Relaxed crystal structures

Y2PI2 (P-3m1), relaxed in vdW-DF3-opt2:
{"group": "P-3m1", "cell": {"a": 4.071, "c": 10.496}, "sites": [["Y", "2d", "1/3", "2/3", 0.1408], ["P", "1a", 0, 0, 0], ["I", "2d", "1/3", "2/3", 0.6646]]}

Y2PBr2 (R-3m), relaxed in vdW-DF3-opt2:
{"group": "R-3m", "cell": {"a": 3.969, "c": 29.198}, "sites": [["Y", "6c", 0, 0, 0.3852], ["P", "3a", 0, 0, 0], ["Br", "6c", 0, 0, 0.2193]]}

Sc2PI2 (R-3m), relaxed in vdW-DF3-opt2:
{"group": "R-3m", "cell": {"a": 3.877, "c": 30.101}, "sites": [["Sc", "6c", 0, 0, 0.3787], ["P", "3a", 0, 0, 0], ["I", "6c", 0, 0, 0.2239]]}

Sc2PCl2 (R-3m), relaxed in vdW-DF3-opt2:
{"group": "R-3m", "cell": {"a": 3.665, "c": 26.809}, "sites": [["Sc", "6c", 0, 0, 0.3876], ["P", "3a", 0, 0, 0], ["Cl", "6c", 0, 0, 0.2212]]}

KRh2P2 (I4/mmm), relaxed in vdW-DF3-opt2:
{"group": "I4/mmm", "cell": {"a": 3.904, "c": 12.816}, "sites": [["K", "2a", 0, 0, 0], ["Rh", "4d", 0, 0.5, 0.25], ["P", "4e", 0, 0, 0.3503]]}

KRhP (P4/nmm), relaxed in vdW-DF3-opt2:
{"group": "P4/nmm", "origin": 1, "cell": {"a": 3.914, "c": 10.128}, "sites": [["Rh", "2a", 0, 0, 0], ["P", "2c", 0, 0.5, 0.1281], ["K", "2c", 0, 0.5, 0.6972]]}

Zr2PTe2 (R-3m), relaxed in vdW-DF3-opt2:
{"group": "R-3m", "cell": {"a": 3.811, "c": 29.203}, "sites": [["Zr", "6c", 0, 0, 0.3824], ["P", "3a", 0, 0, 0], ["Te", "6c", 0, 0, 0.2191]]}
